Relaxed crystal structures

MgMn4O8 (Cm), relaxed in r2SCAN+U:
{"group": "Cm", "cell": {"a": 10.245, "b": 5.724, "c": 4.858, "beta": 109.02}, "sites": [["Mn", "2a", 0, 0, 0.5], ["Mn", "4b", -0.0009, 0.2596, -0.0002], ["Mn", "2a", 0.721, 0, 0.6529], ["Mg", "2a", 0.2789, 0, 0.3507], ["O", "4b", 0.1119, 0.224, 0.3942], ["O", "4b", 0.8881, 0.2289, 0.6032], ["O", "2a", 0.1029, 0, 0.9075], ["O", "2a", 0.8961, 0, 0.0947], ["O", "2a", 0.6057, 0, 0.9317], ["O", "2a", 0.3939, 0, 0.0736]]}

ZnMn4O8 (Cm), relaxed in r2SCAN+U:
{"group": "Cm", "cell": {"a": 10.031, "b": 5.706, "c": 4.895, "beta": 104.99}, "sites": [["Mn", "2a", 0, 0, 0.5], ["Mn", "4b", 0.9987, 0.2568, 0.0025], ["Mn", "2a", 0.7142, 0, 0.6322], ["Zn", "2a", 0.2891, 0, 0.3822], ["O", "4b", 0.1123, 0.2231, 0.3773], ["O", "4b", 0.888, 0.2288, 0.6217], ["O", "2a", 0.0986, 0, 0.8839], ["O", "2a", 0.8972, 0, 0.1141], ["O", "2a", 0.6027, 0, 0.9203], ["O", "2a", 0.3929, 0, 0.0908]]}
